Relaxed surfaces of Co7Al3 (C2/m)

Miller indices refer to the conventional cell with roughly a = 11.9 Å, b = 4.0 Å, c = 4.9 Å, beta = 104.6°. A slab's termination, or an adsorbate's site, needn't be the most stable one. Unless it was free, the lattice is the bulk crystal's, which may come from another functional.

A (110) slab (18 Al and 42 Co atoms, net moment 65.1 μB), relaxed in r2SCAN:
60
Lattice="4.9106 0 0 1.635 12.2713 0 0 0 25.3945" pbc="T T F"
Al 4.005 12.26 7.07
Co 6.455 12.221 7.218
Al 0.795 2.266 7.736
Co 3.274 2.209 7.848
Al 4.038 8.338 7.815
Co 1.602 8.348 7.916
Co 1.704 4.47 8.505
Co 2.521 10.473 8.491
Co 4.981 10.522 8.498
Co 4.124 4.338 8.629
Co 4.954 6.531 9.183
Co 1.567 0.447 9.309
Co 4.043 0.462 9.312
Co 2.492 6.571 9.251
Al 2.419 2.636 10.044
Co 4.856 2.621 10.082
Co 3.236 8.772 10.085
Al 5.711 8.755 10.093
Al 0.834 4.836 10.771
Co 3.283 4.818 10.819
Co 1.633 10.962 10.786
Al 4.093 10.966 10.766
Al 4.115 7.017 11.54
Al 0.813 0.888 11.577
Co 3.292 0.881 11.57
Co 1.685 7.008 11.568
Co 1.647 3.113 12.336
Co 4.093 3.07 12.334
Co 2.454 9.202 12.319
Co 4.918 9.243 12.345
Co 4.9 5.229 13.049
Co 2.453 5.27 13.076
Co 3.261 11.359 13.059
Co 5.726 11.402 13.06
Al 2.459 1.313 13.818
Co 4.891 1.319 13.825
Co 3.223 7.464 13.826
Al 5.704 7.455 13.855
Al 0.814 3.506 14.628
Co 3.275 3.509 14.609
Al 4.074 9.636 14.623
Co 1.625 9.654 14.575
Co 1.671 5.7 15.309
Al 4.107 5.716 15.302
Co 4.962 11.851 15.313
Al 2.489 11.836 15.35
Co 4.14 1.739 16.082
Co 1.705 1.753 16.085
Co 2.416 7.901 16.143
Co 4.864 7.941 16.211
Co 5.695 10.134 16.766
Co 2.387 3.999 16.903
Co 4.838 3.95 16.897
Co 3.204 10.002 16.889
Co 3.306 6.124 17.479
Co 1.634 12.263 17.547
Al 0.87 6.134 17.579
Al 4.113 12.206 17.658
Co 3.363 2.251 18.177
Al 0.903 2.212 18.324

A (210) slab (21 Al and 49 Co atoms, net moment 75.7 μB), relaxed in r2SCAN:
70
Lattice="4.9106 0 0 1.635 14.1022 0 0 0 25.2367" pbc="T T F"
Co 1.594 3.94 7.105
Co 4.053 3.815 7.272
Al 4.015 7.799 7.403
Co 1.579 7.774 7.499
Al 4.039 11.743 7.685
Co 1.575 11.659 7.811
Al 2.424 1.738 7.912
Co 4.853 1.796 8.038
Co 2.462 5.737 8.328
Co 4.93 5.735 8.292
Co 2.535 9.677 8.609
Co 4.996 9.706 8.624
Al 2.465 13.733 8.901
Co 4.952 13.722 8.934
Co 3.246 3.623 9.401
Al 0.809 3.653 9.365
Co 3.236 7.623 9.721
Al 5.715 7.605 9.721
Co 3.254 11.632 9.968
Co 5.723 11.634 9.984
Co 1.657 1.549 10.3
Co 4.099 1.507 10.289
Co 1.669 5.529 10.672
Al 4.101 5.548 10.655
Co 1.652 9.554 10.945
Al 4.115 9.559 10.93
Al 4.11 13.536 11.247
Co 1.626 13.541 11.263
Co 4.873 3.404 11.636
Co 2.434 3.424 11.662
Co 2.452 7.435 11.977
Co 4.92 7.472 12.013
Al 2.465 11.466 12.285
Co 4.949 11.451 12.283
Al 0.817 1.344 12.618
Co 3.273 1.344 12.618
Al 0.805 5.324 12.952
Co 3.232 5.34 12.954
Co 3.261 9.318 13.223
Co 5.729 9.356 13.259
Co 3.308 13.386 13.601
Co 5.747 13.367 13.575
Co 1.644 3.249 13.974
Al 4.071 3.255 13.989
Co 1.618 7.237 14.292
Al 4.066 7.232 14.307
Al 4.08 11.243 14.582
Co 1.601 11.262 14.564
Co 4.888 1.139 14.936
Co 2.447 1.181 14.948
Co 2.458 5.157 15.252
Co 4.926 5.159 15.268
Al 2.466 9.185 15.516
Co 4.944 9.167 15.516
Co 4.934 13.168 15.835
Al 2.461 13.138 15.872
Al 0.805 3.057 16.336
Co 3.229 3.069 16.303
Co 3.185 7.085 16.613
Co 5.646 7.114 16.627
Co 3.251 11.056 16.944
Co 5.719 11.054 16.909
Co 1.693 0.893 17.198
Al 4.122 0.951 17.324
Co 1.695 5.132 17.426
Al 4.142 5.048 17.552
Co 1.691 9.017 17.738
Al 4.165 8.992 17.833
Co 4.127 12.976 17.965
Co 1.676 12.85 18.132

A (111) slab (12 Al and 28 Co atoms, net moment 45.3 μB), relaxed in r2SCAN with the first 20 atoms held:
40
Lattice="6.3505 0 0 -0.0008 6.3411 0 0 0 23.979" pbc="T T F"
Co 5.061 2.553 9.847
Co 2.572 1.258 9.893
Co 1.276 3.828 9.852
Co 3.816 5.076 9.87
Co 0.005 6.324 9.888
Co 4.453 0.64 11.287
Al 0.627 1.907 11.282
Al 3.183 3.175 11.289
Al 5.738 4.443 11.295
Co 1.912 5.71 11.29
Co 0.01 0.025 12.689
Co 2.549 1.273 12.707
Co 5.089 2.521 12.725
Co 1.304 3.796 12.73
Co 3.794 5.092 12.684
Al 4.472 0.64 14.132
Co 0.646 1.907 14.127
Co 3.186 3.178 14.124
Al 5.71 4.445 14.119
Al 1.915 5.713 14.125
Co 0.009 6.279 6.944
Co 2.582 1.332 6.953
Co 5.005 2.617 6.995
Co 1.323 3.811 7.013
Co 3.824 4.982 6.995
Al 4.467 0.631 8.429
Al 0.645 1.908 8.432
Co 5.72 4.435 8.422
Al 1.904 5.725 8.443
Co 3.152 3.169 8.465
Co 0.03 0.05 15.572
Co 2.542 1.297 15.581
Co 5.084 2.552 15.572
Co 1.288 3.776 15.564
Co 3.81 5.057 15.566
Co 5.772 4.503 16.844
Co 1.921 5.689 16.77
Al 4.452 0.581 16.938
Al 3.206 3.206 16.95
Al 0.627 1.914 16.961

A (110) slab (9 Al and 21 Co atoms, net moment 32.6 μB), relaxed in r2SCAN with the first 10 atoms held:
30
Lattice="4.9106 0 0 -1.6378 6.1357 0 0 0 24.6339" pbc="T T F"
Al 0.817 4.824 10.802
Co 3.273 4.824 10.802
Al 0.818 0.896 11.565
Co 3.299 0.887 11.562
Co -0.818 3.073 12.318
Co 1.654 3.103 12.329
Co -0.019 5.233 13.066
Co 2.453 5.263 13.076
Co -0.027 1.314 13.832
Al 2.455 1.305 13.829
Al 0.729 6.118 7.059
Co 3.174 6.09 7.213
Al 0.821 2.249 7.734
Co 3.307 2.213 7.843
Co -0.731 4.329 8.489
Co 1.722 4.409 8.499
Co 1.586 0.434 9.31
Co 4.056 0.459 9.327
Al 2.447 2.628 10.048
Co -0.027 2.626 10.066
Al 0.819 3.487 14.612
Co 3.28 3.505 14.56
Al -0.775 5.698 15.321
Co 1.701 5.691 15.302
Co 1.622 1.792 16.205
Co 4.088 1.751 16.15
Co 2.457 3.975 16.752
Co -0.042 3.874 16.87
Co 0.062 0.006 17.485
Al 0.897 6.09 17.579

A (40-1) slab (12 Al and 28 Co atoms, net moment 44.8 μB), relaxed in r2SCAN with the first 20 atoms held:
40
Lattice="4.012 0 0 2.006 10.0295 0 0 0 23.9869" pbc="T T F"
Co 2.006 1.973 9.849
Co 0 0 9.866
Co 4.012 4.037 9.856
Co 2.006 5.992 9.875
Co 4.012 8.057 9.882
Co 2.006 0.001 11.285
Al 4.012 2.018 11.299
Al 2.006 4.005 11.271
Co 4.012 6.022 11.285
Al 2.006 8.026 11.285
Co 4.012 0.03 12.695
Co 2.006 1.986 12.714
Co 4.012 4.05 12.721
Co 2.006 6.023 12.705
Co 4.012 7.996 12.688
Co 4.012 2.015 14.124
Al 2.006 4.019 14.124
Co 4.012 6.024 14.124
Al 2.006 8.041 14.138
Al 4.012 10.028 14.11
Co 2.006 6.034 6.936
Co 4.012 8.089 6.942
Co 2.006 9.99 7.013
Co 2.006 1.942 7.081
Co 4.012 4.046 7.069
Co 2.006 3.982 8.323
Al 4.012 2.022 8.439
Al 2.006 8.017 8.442
Co 4.012 10.025 8.392
Al 4.012 6.031 8.453
Co 2.006 2.01 15.548
Co 4.012 0.029 15.611
Co 4.012 4.026 15.562
Co 2.006 6.032 15.603
Co 4.012 8.035 15.615
Co 2.006 8.053 16.796
Co 4.012 2.03 16.877
Al 4.012 6.032 16.94
Al 2.006 0.06 16.983
Al 2.006 3.961 16.954

A (001) slab (18 Al and 42 Co atoms, net moment 65.1 μB), relaxed in r2SCAN:
60
Lattice="4.012 0 0 0 12.0507 0 0 0 28.1971" pbc="T T F"
Al 0 0.633 7.128
Co 2.006 1.981 7.636
Co 0 7.961 7.722
Al 0 3.403 7.884
Al 2.006 9.473 7.902
Co 2.006 4.757 8.462
Co 0 10.69 8.508
Co 2.006 11.99 8.798
Co 0 5.924 8.98
Co 2.006 7.353 9.245
Co 0 1.36 9.412
Co 2.006 2.689 9.85
Co 0 8.699 9.897
Co 0 3.964 10.305
Co 2.006 10.03 10.315
Al 2.006 5.336 10.791
Al 0 11.367 10.799
Co 2.006 0.686 11.193
Co 0 6.71 11.258
Al 2.006 8.019 11.699
Al 0 1.987 11.759
Co 2.006 3.311 12.238
Co 0 9.338 12.243
Al 0 4.687 12.684
Al 2.006 10.731 12.67
Co 2.006 6.021 13.169
Co 0 12.04 13.186
Co 2.006 1.327 13.614
Co 0 7.354 13.629
Co 0 2.667 14.115
Co 2.006 8.697 14.082
Co 2.006 4.011 14.568
Co 0 10.038 14.583
Co 0 5.343 15.028
Co 2.006 11.376 15.011
Al 0 0.634 15.527
Al 2.006 6.677 15.513
Co 2.006 2.026 15.954
Co 0 8.054 15.959
Al 2.006 9.377 16.438
Al 0 3.345 16.498
Co 2.006 4.654 16.939
Co 0 10.679 17.004
Al 0 6.028 17.406
Al 2.006 12.048 17.398
Co 0 1.335 17.882
Co 2.006 7.401 17.892
Co 2.006 2.666 18.3
Co 0 8.675 18.347
Co 2.006 10.004 18.785
Co 0 4.011 18.952
Co 2.006 5.44 19.217
Co 0 11.426 19.399
Co 2.006 0.675 19.689
Co 0 6.607 19.735
Al 0 1.892 20.295
Al 2.006 7.961 20.313
Co 2.006 3.404 20.476
Co 0 9.384 20.561
Al 2.006 10.732 21.069
